Relaxed structures: Fd-3m ZnCr2O4(100) on Fd-3m Ge(100)

1 cell of ZnCr2O4(100) on 2 of Ge(100), with [01-1] along [001]; the film is strained by −2.9% and −4.1% in the plane and +4.3% along its normal. The learned potential PET-MAD placed the film on the substrate, for up to three pairs of terminations. DFT then relaxed up to 6 Å on each side of the interface, with the rest of the substrate held and the rest of the film rigid, and the same atoms of each slab alone.

The interface (18 Cr, 32 Ge, 4 H, 36 O and 9 Zn atoms), relaxed in r2SCAN+rVV10:
99
Lattice="4.0008 4.0008 0 -4.0008 4.0008 0 0 0 57.6" pbc="T T F"
H -1.188 2.007 7.008
H 1.194 2.016 7.003
H -1.188 6.008 7.008
H 1.194 6.016 7.003
Ge 0.005 2.009 7.948
Ge 0.005 6.01 7.948
Ge 0.003 0.008 9.325
Ge 0.003 4.009 9.325
Ge -1.997 4.005 10.734
Ge 2.004 4.005 10.734
Ge -2 2.005 12.155
Ge 2.001 2.005 12.155
Ge 0 2 13.572
Ge 0 6.001 13.572
Ge 0 0 14.986
Ge 0 4.001 14.986
Ge -2 4.001 16.401
Ge 2 4.001 16.401
Ge -2 2 17.815
Ge 2 2 17.815
Ge 0 2 19.23
Ge 0 6.001 19.23
Ge 0 0 20.644
Ge 0 4.001 20.644
Ge -2 4.001 22.059
Ge 2 4.001 22.059
Ge -2 2 23.473
Ge 2 2 23.473
Ge 0.008 1.997 24.836
Ge -0.009 6.007 24.935
Ge -0.002 0.077 26.312
Ge 0.016 3.93 26.292
Ge -1.983 3.915 27.717
Ge 1.991 4.034 27.766
Ge -1.358 5.965 28.895
Ge 1.225 5.997 29.099
O 1.766 1.926 30.48
O -2.054 2.268 30.748
Cr -0.082 2.545 30.706
Zn -1.315 4.938 31.801
O -0.223 1.805 32.62
O 1.88 3.94 32.62
Cr 1.811 5.853 32.709
Cr 3.743 3.905 32.904
O -0.15 5.93 32.946
O -2.268 3.815 32.994
Zn 0.853 2.885 33.846
O 1.767 5.881 34.741
O -0.145 7.783 34.813
Cr -0.184 5.829 34.95
Cr -2.179 3.826 34.952
O -0.227 3.884 35.113
O -2.143 5.782 35.111
Zn 2.787 4.866 36.023
O -0.247 5.784 36.95
O -2.116 3.877 36.95
Cr 1.819 1.829 37.094
Cr -0.181 3.83 37.096
O -0.116 1.877 37.24
O 1.754 3.783 37.24
Zn 0.817 6.831 38.185
O 1.779 1.907 39.122
O -0.14 3.754 39.122
Cr -0.182 1.83 39.269
Cr 1.819 3.83 39.269
O 3.779 3.907 39.417
O 1.86 5.754 39.417
Zn -1.182 4.83 40.354
O -0.247 1.784 41.299
O 1.885 3.878 41.299
Cr 3.82 3.83 41.445
Cr 1.819 5.83 41.443
O -2.247 3.783 41.589
O -0.116 5.878 41.589
Zn 0.817 2.83 42.534
O 1.779 5.907 43.471
O -0.14 7.755 43.471
Cr -2.182 3.83 43.618
Cr -0.182 5.831 43.618
O -0.222 3.907 43.766
O -2.141 5.754 43.766
Zn 2.878 4.889 44.696
O -2.121 3.888 45.645
O -0.26 5.771 45.664
Cr 1.797 1.812 45.782
Cr -0.188 3.815 45.801
O 1.784 3.763 45.854
O -0.091 1.908 45.966
Zn 0.759 6.925 46.891
Cr 1.938 3.917 47.743
O -0.03 3.82 47.801
O 1.811 1.966 47.954
O 3.752 4.005 48.142
O 1.834 5.796 48.091
Cr -0.12 1.907 48.28
Zn -0.795 5.153 49.014
Cr 1.734 6.079 50.042
O -0.544 2.353 50.089
O 0.115 5.739 50.517

The strained slab of Fd-3m ZnCr2O4(100) alone (18 Cr, 36 O and 9 Zn atoms), relaxed in r2SCAN+rVV10:
63
Lattice="4.0008 4.0008 0 -4.0008 4.0008 0 0 0 33.6" pbc="T T F"
O 1.765 1.845 6.877
O -1.272 2.772 7.363
Cr 0.521 2.723 7.686
Zn -1.203 4.786 7.999
O 1.967 3.95 8.902
Cr 2.011 5.967 9.082
O -0.042 1.845 9.288
Cr 3.871 3.89 9.284
O -0.019 5.936 9.259
O -2.176 3.867 9.472
Zn 1.094 3.017 10.393
O 1.855 5.874 11.152
O -0.08 7.781 11.2
Cr -0.076 5.833 11.338
Cr -2.099 3.831 11.387
O -0.138 3.904 11.555
O -2.023 5.787 11.561
Zn 2.898 4.892 12.448
O -2.007 3.897 13.381
O -0.138 5.804 13.381
Cr -0.072 3.85 13.527
Cr -2.073 5.85 13.526
O -0.008 1.896 13.671
O 1.862 3.803 13.671
Zn 0.926 6.851 14.616
O 1.887 1.926 15.553
O -0.032 3.773 15.553
Cr -0.073 1.849 15.7
Cr 1.927 3.85 15.7
O 3.888 3.926 15.848
O 1.969 5.774 15.848
Zn -1.073 4.85 16.785
O -0.138 1.803 17.73
O 1.993 3.897 17.73
Cr 1.928 5.85 17.875
Cr -0.072 7.85 17.876
O -2.139 3.803 18.02
O -0.008 5.897 18.02
Zn 0.926 2.85 18.965
O 1.887 5.927 19.902
O -0.032 7.774 19.902
Cr -2.074 3.85 20.049
Cr -0.073 5.85 20.049
O -0.113 3.926 20.197
O -2.032 5.774 20.197
Zn 2.987 4.908 21.127
O -2.013 3.907 22.076
O -0.151 5.791 22.096
Cr -0.079 3.835 22.232
Cr -2.096 5.832 22.213
O 1.893 3.782 22.285
O 0.018 1.928 22.398
Zn 0.867 6.944 23.322
O 0.079 3.839 24.232
Cr 2.046 3.936 24.174
O 1.92 1.985 24.385
O 1.942 5.815 24.522
O 3.861 4.024 24.573
Cr -0.011 1.926 24.711
Zn -0.687 5.172 25.445
O -0.435 2.372 26.52
Cr 1.843 6.098 26.473
O 0.223 5.758 26.948

The interface (18 Cr, 32 Ge, 4 H, 36 O and 9 Zn atoms), relaxed in r2SCAN+rVV10:
99
Lattice="4.0008 4.0008 0 -4.0008 4.0008 0 0 0 57.6" pbc="T T F"
H -1.188 2.007 6.96
H 1.194 2.016 6.955
H -1.188 6.008 6.96
H 1.194 6.016 6.955
Ge 0.005 2.009 7.9
Ge 0.005 6.01 7.9
Ge 0.003 0.008 9.277
Ge 0.003 4.009 9.277
Ge -1.997 4.005 10.686
Ge 2.004 4.005 10.686
Ge -2 2.005 12.107
Ge 2.001 2.005 12.107
Ge 0 2 13.524
Ge 0 6.001 13.524
Ge 0 0 14.938
Ge 0 4.001 14.938
Ge -2 4.001 16.353
Ge 2 4.001 16.353
Ge -2 2 17.767
Ge 2 2 17.767
Ge 0 2 19.182
Ge 0 6.001 19.182
Ge 0 0 20.596
Ge 0 4.001 20.596
Ge -2 4.001 22.011
Ge 2 4.001 22.011
Ge -2 2 23.425
Ge 2 2 23.425
Ge 0.001 6.043 24.825
Ge -0.025 2.028 24.902
Ge -0.107 4.104 26.289
Ge -0.009 7.987 26.319
Ge 1.915 3.975 27.646
Ge -2.062 4.181 27.869
Ge -1.614 1.957 29.023
Ge 1.248 2.2 29.287
O 0.983 6.226 30.337
O 3.057 4.73 30.444
Cr -0.684 6.951 30.652
Zn 1.955 5.511 31.837
O -0.973 6.376 32.524
Cr 1.064 2.411 32.717
O -2.883 4.498 32.657
Cr -1.029 4.463 32.888
O -0.901 2.52 32.984
O 0.955 4.376 32.985
Zn 0.05 7.463 33.847
O 0.999 2.49 34.769
O -0.907 4.416 34.806
Cr -0.946 2.443 34.958
Cr 1.044 4.441 34.96
O 2.991 4.485 35.117
O 1.095 6.404 35.117
Zn -1.982 5.47 36.038
O -1.001 2.378 36.959
O 1.093 4.51 36.96
Cr 3.046 4.444 37.104
Cr 1.046 6.445 37.105
O -3.002 4.379 37.249
O -0.908 6.51 37.249
Zn 0.046 3.442 38.194
O 3.123 4.404 39.131
O 0.969 6.486 39.132
Cr -2.955 4.444 39.279
Cr -0.955 6.444 39.279
O 1.123 2.404 39.427
O -1.031 4.485 39.426
Zn 2.046 5.444 40.364
O -2.908 4.51 41.309
O -1.001 6.379 41.308
Cr 1.046 2.444 41.454
Cr -0.955 4.444 41.453
O -0.908 2.509 41.598
O 0.999 4.379 41.598
Zn 0.046 7.443 42.543
O 0.969 2.485 43.481
O -0.878 4.404 43.48
Cr -0.955 2.444 43.628
Cr 1.046 4.444 43.627
O 2.97 4.485 43.775
O 1.123 6.404 43.776
Zn -2.005 5.393 44.708
O -1.011 2.383 45.658
O 1.12 4.502 45.662
Cr 3.065 4.469 45.793
Cr 1.035 6.454 45.796
O -0.95 6.535 45.884
O -3.045 4.375 45.978
Zn 0.15 3.33 46.891
O 0.888 6.43 47.738
Cr -1.077 6.408 47.799
O -0.942 4.509 48.045
O 3.096 4.316 48.06
O 1.101 2.222 48.217
Cr -2.94 4.298 48.22
Zn 1.832 5.441 49.179
O -2.25 3.39 49.947
Cr -0.584 3.96 49.877
O 0.918 4.471 50.502

The strained slab of Fd-3m ZnCr2O4(100) alone (18 Cr, 36 O and 9 Zn atoms), relaxed in r2SCAN+rVV10:
63
Lattice="4.0008 4.0008 0 -4.0008 4.0008 0 0 0 33.6" pbc="T T F"
O 0.807 6.502 6.881
O 1.758 3.422 7.366
Cr -0.455 7.374 7.668
Zn 1.828 5.45 8.022
O -2.983 4.625 8.936
Cr 1.059 2.63 9.095
O -0.969 2.584 9.272
Cr -1.096 4.537 9.312
O -0.992 6.498 9.281
O 0.851 4.537 9.489
Zn 0.121 7.677 10.396
O 0.9 2.547 11.17
O -1.025 4.461 11.223
Cr -1.027 2.501 11.341
Cr 0.943 4.512 11.408
O 2.9 4.569 11.565
O 1.034 6.473 11.572
Zn -2.057 5.569 12.463
O -1.068 2.459 13.393
O 1.026 4.59 13.393
Cr 2.979 4.524 13.537
Cr 0.979 6.525 13.539
O -3.069 4.459 13.683
O -0.974 6.59 13.683
Zn -0.021 3.523 14.628
O 3.056 4.484 15.565
O 0.902 6.566 15.565
Cr -3.022 4.524 15.712
Cr -1.021 6.525 15.712
O 1.056 2.484 15.86
O -1.098 4.566 15.86
Zn 1.979 5.524 16.797
O -2.975 4.59 17.742
O -1.068 6.46 17.742
Cr 0.979 2.525 17.888
Cr -1.022 4.524 17.887
O -0.974 2.589 18.032
O 0.932 4.459 18.032
Zn -0.021 7.523 18.977
O 0.902 2.565 19.914
O -0.945 4.484 19.914
Cr -1.021 2.524 20.061
Cr 0.979 4.524 20.061
O 2.903 4.566 20.209
O 1.056 6.485 20.209
Zn -2.071 5.473 21.142
O -1.078 2.464 22.092
O 1.053 4.582 22.096
Cr 2.998 4.549 22.226
Cr 0.968 6.535 22.23
O -1.017 6.615 22.318
O -3.112 4.455 22.411
Zn 0.084 3.41 23.325
Cr -1.144 6.488 24.232
O 0.821 6.51 24.172
O 3.03 4.396 24.494
O -1.008 4.59 24.478
O 1.034 2.303 24.65
Cr -3.006 4.378 24.653
Zn 1.765 5.522 25.612
Cr -0.651 4.04 26.311
O -2.316 3.47 26.381
O 0.852 4.551 26.936
